Relaxed structures from a DFT study of these cases:
- a 2-atom Ir cluster on monolayer MoSe2
- a single Ir adatom on monolayer MoSe2
- a 3-atom Ir cluster on monolayer MoSe2
- a 4-atom Ir cluster on monolayer MoSe2
- a 5-atom Ir cluster on monolayer MoSe2
- a 6-atom Ir cluster on monolayer MoSe2

They can include metastable forms and reference structures, such as a clean host or a free molecule. Learned potentials proposed many of the starting structures, and made any amorphous part.

A slab (Ir3Mo16Se32, net moment 1 μB), relaxed in rev-vdW-DF2:
51
Lattice="13.2148 0 0 6.6074 11.4444 0 0 0 21.7994" pbc="T T F"
Se 1.661 0.958 1.95
Se 6.638 9.558 1.92
Se 16.469 9.564 1.939
Se 4.959 0.955 1.984
Se 8.24 0.971 1.982
Se 11.543 0.965 1.96
Se 3.289 3.829 2.024
Se 6.588 3.8 2.005
Se 9.887 3.818 1.985
Se 13.188 3.827 1.967
Se 14.895 6.64 2.039
Se 4.944 6.677 2.012
Se 8.291 6.678 1.954
Se 11.592 6.669 1.996
Se 9.936 9.533 1.983
Se 13.232 9.52 2.001
Mo 0.002 0.004 3.61
Mo 3.304 0.002 3.649
Mo 9.894 0.008 3.641
Mo 14.8 2.849 3.632
Mo 11.548 2.864 3.646
Mo 6.668 5.731 3.645
Mo 8.261 8.582 3.633
Mo 18.167 8.695 3.585
Mo 4.943 2.839 3.686
Mo 8.247 2.857 3.672
Mo 3.311 5.702 3.707
Mo 9.922 5.728 3.652
Mo 13.218 5.682 3.683
Mo 11.578 8.573 3.668
Mo 14.898 8.581 3.681
Mo 13.218 11.44 3.661
Se 5.091 6.847 5.195
Se 1.623 0.932 5.304
Se 4.959 0.917 5.343
Se 8.258 0.952 5.338
Se 11.562 0.95 5.298
Se 9.908 3.816 5.331
Se 13.185 3.785 5.347
Se 8.29 6.691 5.328
Se 11.563 6.667 5.342
Se 9.907 9.535 5.317
Se 13.226 9.536 5.338
Se 6.617 9.566 5.303
Se 16.538 9.566 5.327
Se 3.234 3.585 5.428
Se 6.569 3.835 5.395
Se 14.839 6.686 5.441
Ir 3.612 5.637 6.54
Ir 5.813 4.806 7.465
Ir 5.536 7.185 7.502

A slab (Ir3Mo16Se32, net moment 3 μB), relaxed in PBEsol:
51
Lattice="13.0708 0 0 6.5354 11.3196 0 0 0 21.5617" pbc="T T F"
Se 8.172 0.921 1.914
Se 11.459 0.937 1.948
Se 6.529 3.716 1.883
Se 9.825 3.761 1.912
Se 13.087 3.757 1.948
Se 8.216 6.637 1.883
Se 11.458 6.612 1.914
Se 13.069 9.434 1.936
Se 1.618 0.952 1.989
Se 4.877 0.954 1.964
Se 3.248 3.794 1.996
Se 4.886 6.612 1.996
Se 14.711 6.601 1.976
Se 6.508 9.44 1.996
Se 9.782 9.45 1.964
Se 16.344 9.428 1.976
Mo 6.657 5.59 3.522
Mo 3.256 0.007 3.639
Mo 6.535 0.005 3.599
Mo 9.809 0.029 3.6
Mo 4.909 2.848 3.626
Mo 8.175 2.813 3.564
Mo 11.443 2.826 3.603
Mo 13.049 5.64 3.601
Mo 9.821 5.663 3.564
Mo 8.157 8.474 3.626
Mo 11.433 8.488 3.599
Mo 14.688 8.499 3.623
Mo 13.055 0.005 3.654
Mo 14.693 2.841 3.653
Mo 16.297 5.646 3.661
Mo 17.964 8.533 3.661
Se 5.075 6.503 5.093
Se 6.587 3.753 5.249
Se 9.798 3.776 5.233
Se 8.213 6.569 5.249
Se 1.628 0.947 5.314
Se 4.915 0.945 5.28
Se 8.166 0.962 5.256
Se 11.417 0.965 5.294
Se 13.043 3.779 5.294
Se 11.419 6.597 5.256
Se 9.808 9.42 5.28
Se 13.036 9.453 5.27
Se 3.273 3.723 5.421
Se 14.567 6.655 5.358
Se 6.582 9.454 5.421
Se 16.225 9.527 5.358
Ir 3.413 5.901 6.609
Ir 4.766 8.243 6.609
Ir 17.058 7.132 8.584

A slab (Ir3Mo16Se32, net moment 3 μB), relaxed in rev-vdW-DF2:
51
Lattice="13.2148 0 0 6.6074 11.4444 0 0 0 21.7994" pbc="T T F"
Se 8.262 0.933 1.947
Se 6.604 3.76 1.915
Se 9.931 3.803 1.946
Se 8.305 6.706 1.914
Se 11.582 6.684 1.947
Se 11.584 0.948 1.979
Se 1.637 0.962 2.018
Se 4.932 0.964 1.995
Se 3.285 3.833 2.026
Se 13.23 3.8 1.979
Se 4.943 6.683 2.021
Se 14.871 6.673 2.007
Se 6.582 9.544 2.026
Se 13.212 9.539 1.967
Se 16.523 9.534 2.007
Se 9.891 9.553 1.994
Mo 6.607 0.005 3.64
Mo 9.916 0.03 3.641
Mo 8.264 2.844 3.607
Mo 11.569 2.857 3.644
Mo 6.73 5.652 3.563
Mo 9.928 5.727 3.607
Mo 13.192 5.703 3.641
Mo 11.559 8.582 3.64
Mo 3.291 0.007 3.678
Mo 13.199 0.005 3.692
Mo 4.964 2.88 3.665
Mo 14.854 2.872 3.692
Mo 16.477 5.707 3.698
Mo 8.247 8.566 3.665
Mo 14.85 8.593 3.662
Mo 18.162 8.626 3.698
Se 5.123 6.579 5.14
Se 4.968 0.956 5.329
Se 8.255 0.972 5.307
Se 11.545 0.974 5.343
Se 6.657 3.795 5.3
Se 9.908 3.817 5.284
Se 13.188 3.82 5.343
Se 8.301 6.643 5.3
Se 11.545 6.67 5.307
Se 9.915 9.525 5.329
Se 13.181 9.556 5.32
Se 1.646 0.957 5.363
Se 14.734 6.727 5.405
Se 16.408 9.626 5.405
Se 3.309 3.766 5.469
Se 6.652 9.556 5.469
Ir 3.455 5.968 6.681
Ir 4.818 8.329 6.681
Ir 17.247 7.209 8.668

A slab (Ir4Mo16Se32, net moment 2 μB), relaxed in r2SCAN+rVV10:
52
Lattice="13.2152 0 0 6.6076 11.4447 0 0 0 21.8" pbc="T T F"
Se 13.192 3.825 1.945
Se 11.56 6.651 1.945
Se 8.245 0.949 2.027
Se 11.54 0.949 1.995
Se 1.652 0.953 2.03
Se 4.952 0.951 2.048
Se 3.342 3.835 1.977
Se 6.596 3.804 2.027
Se 9.89 3.803 2.005
Se 4.97 6.685 2.009
Se 8.243 6.658 1.995
Se 14.884 6.686 1.983
Se 6.596 9.53 2.006
Se 9.911 9.538 2.03
Se 16.534 9.544 2.009
Se 13.252 9.56 1.977
Mo 11.565 2.863 3.644
Mo 14.863 2.947 3.597
Mo 9.914 5.723 3.644
Mo 13.208 5.718 3.614
Mo 11.636 8.537 3.597
Mo 3.319 0.009 3.702
Mo 9.904 0.002 3.674
Mo 4.938 2.863 3.686
Mo 8.247 2.854 3.68
Mo 3.314 5.731 3.65
Mo 6.606 5.715 3.674
Mo 4.96 8.586 3.673
Mo 8.223 8.553 3.657
Mo 14.88 8.588 3.65
Mo 13.208 11.429 3.686
Mo 19.779 11.428 3.657
Se 1.588 1.07 5.213
Se 9.98 9.424 5.213
Se 8.255 0.948 5.339
Se 11.55 0.968 5.321
Se 3.283 3.843 5.316
Se 6.601 3.814 5.339
Se 9.92 3.82 5.308
Se 13.213 3.841 5.286
Se 4.951 6.679 5.328
Se 8.265 6.658 5.321
Se 11.585 6.661 5.286
Se 14.861 6.673 5.289
Se 13.229 9.505 5.316
Se 16.519 9.532 5.328
Se 4.944 0.947 5.432
Se 6.648 9.561 5.411
Ir 1.714 0.977 7.491
Ir 9.961 9.581 7.492
Ir 7.647 10.139 7.516
Ir 4.012 0.409 7.585

A slab (Ir4Mo16Se32, net moment 2 μB), relaxed in r2SCAN+rVV10:
52
Lattice="13.2152 0 0 6.6076 11.4447 0 0 0 21.8" pbc="T T F"
Se 6.571 9.551 1.931
Se 4.968 0.941 2.033
Se 1.651 0.97 2.021
Se 8.266 0.964 1.989
Se 11.559 0.978 1.994
Se 3.321 3.8 1.997
Se 6.601 3.788 2.001
Se 9.922 3.837 2.019
Se 13.206 3.846 2.003
Se 8.262 6.621 1.962
Se 14.87 6.649 1.983
Se 4.955 6.65 1.969
Se 9.91 9.529 2.034
Se 13.207 9.523 2.029
Se 16.513 9.547 1.957
Se 11.575 6.714 2.055
Mo 9.911 0.005 3.641
Mo 3.311 5.71 3.645
Mo 6.606 5.704 3.64
Mo 8.157 8.532 3.585
Mo 14.91 8.541 3.623
Mo 18.162 8.581 3.603
Mo 19.798 11.429 3.642
Mo 3.296 0.02 3.683
Mo 6.644 0.008 3.671
Mo 4.958 2.855 3.676
Mo 8.265 2.864 3.66
Mo 11.571 2.875 3.67
Mo 14.861 2.905 3.652
Mo 9.905 5.743 3.684
Mo 13.239 5.738 3.679
Mo 11.575 8.594 3.701
Se 9.707 9.518 5.218
Se 11.557 0.949 5.308
Se 1.603 1.003 5.306
Se 8.293 0.973 5.32
Se 3.308 3.826 5.327
Se 6.611 3.817 5.319
Se 9.911 3.82 5.323
Se 13.22 3.829 5.331
Se 4.957 6.679 5.281
Se 8.223 6.675 5.307
Se 14.903 6.673 5.32
Se 6.56 9.512 5.281
Se 16.546 9.524 5.279
Se 5.007 0.918 5.383
Se 11.576 6.651 5.431
Se 13.415 9.585 5.372
Ir 11.486 8.888 6.545
Ir 11.046 11.252 7.431
Ir 2.107 0.539 7.502
Ir 9.206 9.586 7.586

A slab (Ir4Mo16Se32), relaxed in r2SCAN+rVV10:
52
Lattice="13.2152 0 0 6.6076 11.4447 0 0 0 21.8" pbc="T T F"
Se 11.584 6.711 1.936
Se 11.564 0.907 1.97
Se 1.646 0.971 2.029
Se 4.93 0.975 2.022
Se 8.236 0.964 2.008
Se 9.884 3.818 1.98
Se 13.27 3.825 1.965
Se 4.968 6.652 2.027
Se 8.215 6.699 1.973
Se 14.902 6.672 1.992
Se 6.601 9.541 2.003
Se 13.217 9.546 1.978
Se 16.523 9.51 1.974
Se 9.896 9.563 2.003
Se 3.32 3.795 2.053
Se 6.604 3.796 2.059
Mo 11.604 2.842 3.558
Mo 13.213 5.742 3.615
Mo 9.917 5.802 3.586
Mo 11.566 8.592 3.632
Mo 14.87 8.581 3.643
Mo 13.18 11.436 3.649
Mo 16.506 11.416 3.624
Mo 3.289 0.009 3.683
Mo 4.962 2.832 3.72
Mo 8.258 2.839 3.673
Mo 14.859 2.865 3.699
Mo 3.31 5.713 3.685
Mo 6.636 5.724 3.691
Mo 4.956 8.578 3.659
Mo 8.249 8.588 3.656
Mo 19.817 11.437 3.669
Se 10.056 3.931 5.177
Se 1.63 0.949 5.345
Se 11.505 0.965 5.314
Se 13.144 3.865 5.31
Se 4.963 6.684 5.33
Se 8.292 6.691 5.314
Se 11.568 6.684 5.285
Se 14.851 6.68 5.304
Se 6.602 9.535 5.323
Se 9.912 9.53 5.307
Se 13.206 9.521 5.298
Se 16.519 9.525 5.302
Se 8.248 0.795 5.39
Se 4.95 0.922 5.355
Se 3.297 3.814 5.355
Se 6.632 3.823 5.413
Ir 8.583 2.841 6.61
Ir 11.392 4.028 7.143
Ir 10.701 1.712 7.451
Ir 9.596 3.506 8.758

A slab (Ir4Mo16Se32, net moment 4 μB), relaxed in r2SCAN+rVV10:
52
Lattice="13.2152 0 0 6.6076 11.4447 0 0 0 21.8" pbc="T T F"
Se 1.651 0.957 2.023
Se 4.971 0.956 1.99
Se 8.263 0.953 2.008
Se 3.314 3.819 1.976
Se 6.618 3.809 2.004
Se 9.914 3.813 2.008
Se 13.199 3.829 1.982
Se 4.957 6.664 1.976
Se 8.265 6.662 1.99
Se 11.557 6.675 1.997
Se 14.861 6.679 1.989
Se 6.604 9.536 2.023
Se 9.921 9.532 2.005
Se 13.213 9.543 1.997
Se 16.498 9.544 1.981
Se 11.571 0.95 2.054
Mo 3.335 -0.001 3.649
Mo 14.861 2.912 3.631
Mo 3.307 5.72 3.637
Mo 8.276 8.556 3.65
Mo 18.124 8.563 3.63
Mo 6.609 0.004 3.662
Mo 4.956 2.86 3.652
Mo 8.267 2.857 3.67
Mo 11.572 2.892 3.671
Mo 6.609 5.723 3.652
Mo 9.909 5.719 3.662
Mo 13.212 5.726 3.65
Mo 11.575 8.577 3.655
Mo 14.861 8.585 3.65
Mo 6.619 11.438 3.695
Mo 16.497 11.423 3.671
Se 1.71 1.022 5.284
Se 4.965 0.96 5.319
Se 8.251 0.95 5.329
Se 11.537 0.969 5.336
Se 3.306 3.83 5.303
Se 6.604 3.817 5.312
Se 9.91 3.824 5.33
Se 13.226 3.842 5.323
Se 4.943 6.667 5.302
Se 8.259 6.665 5.32
Se 11.567 6.676 5.318
Se 14.869 6.675 5.3
Se 6.576 9.451 5.284
Se 9.907 9.539 5.343
Se 13.217 9.534 5.317
Se 16.501 9.514 5.322
Ir 9.192 9.944 7.547
Ir 1.3 0.647 7.559
Ir 12.055 0.672 7.557
Ir 6.69 9.992 7.561

A slab (Ir4Mo16Se32, net moment 4 μB), relaxed in r2SCAN+rVV10:
52
Lattice="13.2152 0 0 6.6076 11.4447 0 0 0 21.8" pbc="T T F"
Se 4.945 0.949 1.998
Se 8.242 0.909 1.978
Se 11.574 0.91 1.979
Se 1.65 0.955 2
Se 3.307 3.813 1.995
Se 6.574 3.813 1.994
Se 9.905 3.818 1.991
Se 13.259 3.827 1.979
Se 4.967 6.669 2.014
Se 8.244 6.706 1.994
Se 11.594 6.714 1.977
Se 14.871 6.675 2.01
Se 6.61 9.535 1.995
Se 9.91 9.549 1.997
Se 13.214 9.538 1.991
Se 16.521 9.534 2.01
Mo 8.137 2.768 3.618
Mo 11.686 2.791 3.598
Mo 9.932 5.875 3.617
Mo 3.299 0.003 3.659
Mo 9.908 0.01 3.666
Mo 1.668 2.866 3.66
Mo 4.936 2.851 3.661
Mo 3.309 5.712 3.664
Mo 6.626 5.712 3.678
Mo 13.205 5.721 3.666
Mo 4.967 8.585 3.664
Mo 8.258 8.605 3.661
Mo 11.565 8.607 3.654
Mo 14.86 8.588 3.662
Mo 6.611 11.429 3.66
Mo 13.195 11.432 3.654
Se 9.895 3.824 4.861
Se 4.942 0.945 5.321
Se 1.654 0.952 5.316
Se 3.305 3.812 5.329
Se 4.95 6.679 5.318
Se 14.879 6.682 5.313
Se 6.61 9.538 5.329
Se 13.21 9.54 5.321
Se 16.52 9.524 5.313
Se 9.912 9.553 5.32
Se 8.237 0.847 5.416
Se 11.576 0.882 5.389
Se 6.521 3.837 5.419
Se 13.283 3.84 5.389
Se 8.198 6.74 5.418
Se 11.644 6.749 5.416
Ir 8.512 2.983 6.56
Ir 11.289 3.02 6.568
Ir 9.932 5.442 6.561
Ir 9.883 3.83 8.48

A slab (Ir4Mo16Se32, net moment 4 μB), relaxed in r2SCAN+rVV10:
52
Lattice="13.2152 0 0 6.6076 11.4447 0 0 0 21.8" pbc="T T F"
Se 1.654 0.962 2.012
Se 4.957 0.954 1.996
Se 8.258 0.957 1.999
Se 11.563 0.956 1.991
Se 3.317 3.783 1.989
Se 6.61 3.812 1.999
Se 9.897 3.807 1.996
Se 13.195 3.779 1.988
Se 5.004 6.691 1.974
Se 8.261 6.675 1.991
Se 11.523 6.676 1.989
Se 14.86 6.673 1.993
Se 6.615 9.541 2.008
Se 9.92 9.535 2.012
Se 13.196 9.565 1.991
Se 16.556 9.572 1.974
Mo 13.079 5.642 3.624
Mo 3.438 5.668 3.606
Mo 14.889 8.728 3.608
Mo 3.313 0.005 3.664
Mo 6.6 0.014 3.662
Mo 9.918 0.017 3.655
Mo 13.21 0.008 3.662
Mo 4.963 2.848 3.662
Mo 11.538 2.849 3.656
Mo 8.254 2.859 3.66
Mo 14.865 2.878 3.673
Mo 6.625 5.721 3.656
Mo 9.888 5.707 3.656
Mo 8.264 8.575 3.662
Mo 11.578 8.573 3.674
Mo 18.168 8.582 3.664
Se 14.848 6.667 4.863
Se 1.654 0.945 5.316
Se 4.957 0.955 5.33
Se 8.26 0.961 5.319
Se 11.559 0.957 5.322
Se 6.613 3.812 5.318
Se 9.894 3.805 5.322
Se 8.26 6.671 5.323
Se 6.623 9.546 5.312
Se 9.905 9.543 5.316
Se 3.32 3.745 5.399
Se 13.188 3.707 5.426
Se 5.042 6.708 5.397
Se 11.458 6.705 5.426
Se 13.162 9.588 5.402
Se 16.592 9.598 5.399
Ir 13.443 5.852 6.552
Ir 16.264 5.891 6.565
Ir 14.887 8.281 6.564
Ir 14.841 6.664 8.477

A slab (Ir4Mo16Se32, net moment 4 μB), relaxed in PBEsol:
52
Lattice="13.0708 0 0 6.5354 11.3196 0 0 0 21.5617" pbc="T T F"
Se 4.913 0.944 1.944
Se 3.277 3.775 1.93
Se 13.056 3.785 1.933
Se 4.905 6.593 1.93
Se 8.175 6.593 1.944
Se 11.431 6.602 1.947
Se 14.7 6.606 1.939
Se 13.069 9.439 1.947
Se 16.321 9.44 1.933
Se 1.631 0.945 1.983
Se 8.172 0.942 1.958
Se 11.447 0.938 2.007
Se 6.544 3.768 1.957
Se 9.805 3.772 1.958
Se 6.533 9.435 1.983
Se 9.811 9.428 1.962
Mo 3.297 0 3.616
Mo 6.537 0.003 3.619
Mo 4.901 2.828 3.612
Mo 8.177 2.826 3.626
Mo 11.445 2.86 3.629
Mo 14.698 2.879 3.594
Mo 3.271 5.658 3.596
Mo 6.537 5.662 3.612
Mo 9.801 5.657 3.619
Mo 13.068 5.663 3.607
Mo 8.184 8.464 3.616
Mo 11.451 8.482 3.614
Mo 14.7 8.49 3.607
Mo 17.926 8.471 3.594
Mo 16.316 11.298 3.629
Mo 6.546 11.313 3.663
Se 8.16 0.94 5.293
Se 1.692 1.013 5.261
Se 4.913 0.95 5.287
Se 11.403 0.963 5.301
Se 3.27 3.79 5.269
Se 6.532 3.775 5.277
Se 9.801 3.783 5.293
Se 13.081 3.801 5.289
Se 4.888 6.593 5.269
Se 8.169 6.59 5.287
Se 11.444 6.601 5.28
Se 14.706 6.602 5.264
Se 6.503 9.347 5.261
Se 9.806 9.431 5.309
Se 13.076 9.428 5.28
Se 16.319 9.41 5.289
Ir 1.296 0.648 7.54
Ir 11.911 0.67 7.522
Ir 9.106 9.832 7.5
Ir 6.618 9.871 7.541

A slab (Ir4Mo16Se32, net moment 4 μB), relaxed in rev-vdW-DF2:
52
Lattice="13.2148 0 0 6.6074 11.4444 0 0 0 21.7994" pbc="T T F"
Se 11.571 0.949 2.038
Se 1.649 0.956 2.011
Se 4.969 0.956 1.975
Se 8.262 0.953 1.989
Se 3.314 3.818 1.961
Se 6.616 3.81 1.989
Se 9.913 3.813 1.989
Se 13.2 3.828 1.964
Se 4.958 6.665 1.961
Se 8.264 6.664 1.975
Se 11.557 6.675 1.978
Se 14.862 6.678 1.971
Se 6.604 9.538 2.011
Se 9.921 9.531 1.992
Se 13.213 9.543 1.978
Se 16.5 9.544 1.964
Mo 14.86 2.912 3.632
Mo 3.307 5.72 3.637
Mo 13.212 5.726 3.647
Mo 14.862 8.584 3.647
Mo 18.123 8.564 3.632
Mo 3.334 0.001 3.653
Mo 6.609 0.003 3.66
Mo 4.955 2.859 3.653
Mo 8.267 2.857 3.667
Mo 11.571 2.893 3.669
Mo 6.609 5.724 3.653
Mo 9.909 5.72 3.66
Mo 8.274 8.557 3.653
Mo 11.579 8.574 3.652
Mo 6.619 11.438 3.7
Mo 16.495 11.422 3.669
Se 1.709 1.022 5.308
Se 4.967 0.96 5.336
Se 8.25 0.95 5.343
Se 11.532 0.972 5.35
Se 3.305 3.831 5.319
Se 6.604 3.817 5.327
Se 9.909 3.825 5.343
Se 13.225 3.844 5.338
Se 4.942 6.667 5.319
Se 8.26 6.663 5.336
Se 11.569 6.674 5.331
Se 14.868 6.675 5.314
Se 6.576 9.453 5.307
Se 13.219 9.533 5.331
Se 16.499 9.514 5.338
Se 9.912 9.536 5.356
Ir 1.317 0.648 7.62
Ir 12.055 0.67 7.595
Ir 9.21 9.94 7.579
Ir 6.702 9.979 7.621

A slab (Ir4Mo16Se32, net moment 2 μB), relaxed in PBEsol:
52
Lattice="13.0708 0 0 6.5354 11.3196 0 0 0 21.5617" pbc="T T F"
Se 1.642 0.939 1.945
Se 4.892 0.939 1.944
Se 8.157 0.905 1.924
Se 11.449 0.905 1.925
Se 6.495 3.783 1.926
Se 9.803 3.773 1.947
Se 13.111 3.782 1.925
Se 8.141 6.633 1.926
Se 11.464 6.633 1.924
Se 9.802 9.443 1.944
Se 3.268 3.768 1.952
Se 4.91 6.599 1.977
Se 14.698 6.599 1.976
Se 6.54 9.435 1.952
Se 13.067 9.435 1.951
Se 16.339 9.441 1.976
Mo 0.022 0.002 3.614
Mo 3.268 0 3.615
Mo 6.513 0.002 3.613
Mo 9.802 0.032 3.635
Mo 8.01 2.738 3.567
Mo 11.595 2.738 3.568
Mo 1.643 2.81 3.615
Mo 4.892 2.809 3.615
Mo 3.268 5.645 3.629
Mo 6.563 5.644 3.638
Mo 13.043 5.644 3.635
Mo 9.803 5.843 3.567
Mo 4.914 8.497 3.629
Mo 8.182 8.508 3.615
Mo 11.424 8.508 3.613
Mo 14.692 8.497 3.628
Se 9.802 3.774 4.73
Se 1.65 0.934 5.292
Se 4.885 0.933 5.292
Se 3.267 3.755 5.285
Se 4.896 6.606 5.284
Se 14.709 6.606 5.282
Se 6.551 9.442 5.285
Se 13.055 9.442 5.284
Se 16.338 9.428 5.282
Se 9.804 9.452 5.292
Se 8.144 0.844 5.401
Se 11.461 0.847 5.399
Se 6.44 3.798 5.399
Se 13.166 3.801 5.399
Se 8.1 6.673 5.399
Se 11.511 6.674 5.401
Ir 8.439 2.981 6.499
Ir 11.166 2.986 6.5
Ir 9.807 5.35 6.499
Ir 9.799 3.775 8.431

A slab (Ir4Mo16Se32, net moment 2 μB), relaxed in rev-vdW-DF2:
52
Lattice="13.2148 0 0 6.6074 11.4444 0 0 0 21.7994" pbc="T T F"
Se 1.663 0.947 1.983
Se 4.945 0.948 1.984
Se 8.245 0.908 1.954
Se 11.577 0.908 1.954
Se 3.304 3.812 1.984
Se 6.561 3.825 1.954
Se 9.912 3.814 1.956
Se 13.261 3.825 1.954
Se 4.96 6.673 2.01
Se 8.227 6.711 1.954
Se 11.596 6.711 1.954
Se 14.862 6.673 2.01
Se 6.61 9.538 1.984
Se 9.911 9.549 1.984
Se 13.213 9.538 1.985
Se 16.518 9.542 2.01
Mo 8.101 2.769 3.595
Mo 11.721 2.77 3.594
Mo 9.912 5.906 3.595
Mo 3.304 0 3.664
Mo 9.911 0.032 3.676
Mo 1.665 2.848 3.658
Mo 4.943 2.848 3.659
Mo 3.304 5.707 3.673
Mo 6.635 5.706 3.676
Mo 13.187 5.707 3.676
Mo 4.968 8.591 3.673
Mo 8.264 8.601 3.659
Mo 11.558 8.6 3.659
Mo 14.854 8.591 3.673
Mo 6.625 11.439 3.658
Mo 13.197 11.44 3.659
Se 9.91 3.815 4.764
Se 1.663 0.947 5.342
Se 4.944 0.947 5.343
Se 3.304 3.801 5.343
Se 4.952 6.678 5.334
Se 14.87 6.678 5.335
Se 6.619 9.544 5.343
Se 13.202 9.544 5.343
Se 16.519 9.533 5.335
Se 9.911 9.55 5.343
Se 8.236 0.872 5.442
Se 11.586 0.871 5.438
Se 6.524 3.837 5.441
Se 13.298 3.836 5.438
Se 8.198 6.737 5.441
Se 11.622 6.737 5.442
Ir 8.555 3.034 6.578
Ir 11.268 3.031 6.577
Ir 9.91 5.38 6.578
Ir 9.913 3.814 8.543

A slab (Ir5Mo16Se32, net moment 3 μB), relaxed in r2SCAN+rVV10:
53
Lattice="13.2152 0 0 6.6076 11.4447 0 0 0 21.8" pbc="T T F"
Se 1.652 0.945 2.016
Se 8.259 0.943 2.044
Se 4.98 0.953 2.024
Se 11.543 0.953 2.03
Se 3.327 3.836 1.961
Se 6.618 3.801 2.01
Se 9.903 3.801 2.011
Se 13.191 3.836 1.96
Se 8.26 6.644 1.97
Se 4.959 6.675 1.983
Se 11.559 6.677 1.985
Se 14.867 6.697 1.99
Se 6.583 9.526 1.99
Se 9.937 9.525 1.991
Se 13.226 9.555 2.015
Se 16.506 9.554 2.013
Mo 14.866 2.945 3.598
Mo 3.309 5.729 3.637
Mo 13.211 5.729 3.638
Mo 8.258 8.556 3.604
Mo 4.944 2.876 3.659
Mo 8.26 2.855 3.689
Mo 11.577 2.881 3.661
Mo 6.607 5.718 3.651
Mo 9.912 5.718 3.652
Mo 11.591 8.569 3.655
Mo 14.867 8.587 3.67
Mo 18.143 8.568 3.652
Mo 9.956 11.421 3.654
Mo 13.216 11.438 3.701
Mo 16.516 11.435 3.701
Mo 19.785 11.416 3.658
Se 1.655 1.024 5.17
Se 3.291 3.844 5.303
Se 6.598 3.825 5.326
Se 9.92 3.825 5.327
Se 13.229 3.846 5.305
Se 4.949 6.665 5.309
Se 8.259 6.675 5.295
Se 11.57 6.664 5.309
Se 14.867 6.67 5.305
Se 6.616 9.472 5.303
Se 9.899 9.479 5.299
Se 13.221 9.516 5.345
Se 16.514 9.515 5.345
Se 4.941 0.983 5.383
Se 8.259 0.955 5.359
Se 11.572 0.981 5.376
Ir 1.626 0.812 7.453
Ir 6.937 10.11 7.53
Ir 9.548 10.116 7.521
Ir 4.138 0.759 7.576
Ir 12.339 0.752 7.572

A slab (Ir5Mo16Se32, net moment 3 μB), relaxed in r2SCAN+rVV10:
53
Lattice="13.2152 0 0 6.6076 11.4447 0 0 0 21.8" pbc="T T F"
Se 14.836 6.69 1.936
Se 13.212 9.504 1.936
Se 1.634 0.943 2.013
Se 4.961 0.94 1.981
Se 8.31 0.984 1.986
Se 11.594 0.959 2.039
Se 3.295 3.826 1.981
Se 6.615 3.819 2.046
Se 9.891 3.809 2.048
Se 13.174 3.814 1.986
Se 5.007 6.705 1.986
Se 8.244 6.661 2.048
Se 11.53 6.657 2.003
Se 9.891 9.502 1.986
Se 6.628 9.562 2.039
Se 16.548 9.554 1.994
Mo 4.952 2.859 3.647
Mo 14.83 2.873 3.628
Mo 13.212 5.725 3.637
Mo 16.511 5.801 3.579
Mo 11.564 8.579 3.637
Mo 14.863 8.581 3.61
Mo 9.903 11.407 3.628
Mo 13.279 11.398 3.579
Mo 0.02 0.011 3.721
Mo 9.928 0.008 3.667
Mo 8.243 2.845 3.709
Mo 11.558 2.866 3.689
Mo 6.586 5.716 3.709
Mo 9.899 5.715 3.696
Mo 4.971 8.594 3.667
Mo 8.262 8.576 3.689
Se 5.024 0.84 5.196
Se 3.239 3.931 5.195
Se 8.254 0.911 5.32
Se 13.222 3.833 5.318
Se 4.916 6.692 5.32
Se 11.578 6.685 5.313
Se 14.868 6.698 5.275
Se 9.93 9.534 5.318
Se 13.234 9.527 5.275
Se 16.507 9.53 5.299
Se 1.734 1.001 5.376
Se 11.562 0.959 5.354
Se 6.53 3.77 5.409
Se 9.903 3.808 5.357
Se 8.25 6.672 5.357
Se 6.611 9.534 5.354
Ir 4.943 0.952 7.506
Ir 3.296 3.805 7.506
Ir 2.603 1.503 7.603
Ir 5.635 3.253 7.622
Ir 4.109 2.373 9.445

A slab (Ir5Mo16Se32, net moment 3 μB), relaxed in PBEsol:
53
Lattice="13.0708 0 0 6.5354 11.3196 0 0 0 21.5617" pbc="T T F"
Se 3.291 3.793 1.913
Se 13.048 3.794 1.911
Se 4.904 6.608 1.937
Se 8.168 6.574 1.919
Se 11.435 6.607 1.934
Se 14.705 6.626 1.941
Se 6.512 9.425 1.946
Se 9.827 9.424 1.942
Se 1.633 0.927 1.984
Se 4.921 0.94 1.984
Se 8.169 0.929 1.997
Se 11.42 0.938 1.988
Se 6.543 3.759 1.96
Se 9.794 3.758 1.958
Se 13.082 9.454 1.968
Se 16.329 9.453 1.969
Mo 4.887 2.848 3.619
Mo 8.169 2.824 3.643
Mo 11.452 2.851 3.617
Mo 14.703 2.914 3.559
Mo 3.271 5.667 3.596
Mo 6.534 5.656 3.605
Mo 9.804 5.657 3.603
Mo 13.068 5.667 3.595
Mo 8.17 8.465 3.562
Mo 11.46 8.478 3.613
Mo 14.705 8.493 3.629
Mo 17.951 8.478 3.617
Mo 9.845 11.284 3.624
Mo 19.567 11.284 3.631
Mo 13.072 11.313 3.665
Mo 16.335 11.312 3.666
Se 1.637 1.012 5.141
Se 8.168 0.949 5.323
Se 4.898 0.978 5.349
Se 11.436 0.982 5.343
Se 3.253 3.803 5.271
Se 6.528 3.786 5.287
Se 9.811 3.788 5.285
Se 13.085 3.804 5.271
Se 4.895 6.59 5.272
Se 8.17 6.599 5.254
Se 11.443 6.591 5.269
Se 14.704 6.598 5.269
Se 6.551 9.359 5.289
Se 9.788 9.363 5.278
Se 13.075 9.408 5.31
Se 16.333 9.409 5.312
Ir 1.614 0.863 7.42
Ir 4.113 0.737 7.539
Ir 12.194 0.763 7.541
Ir 6.849 10.027 7.513
Ir 9.446 10.012 7.499
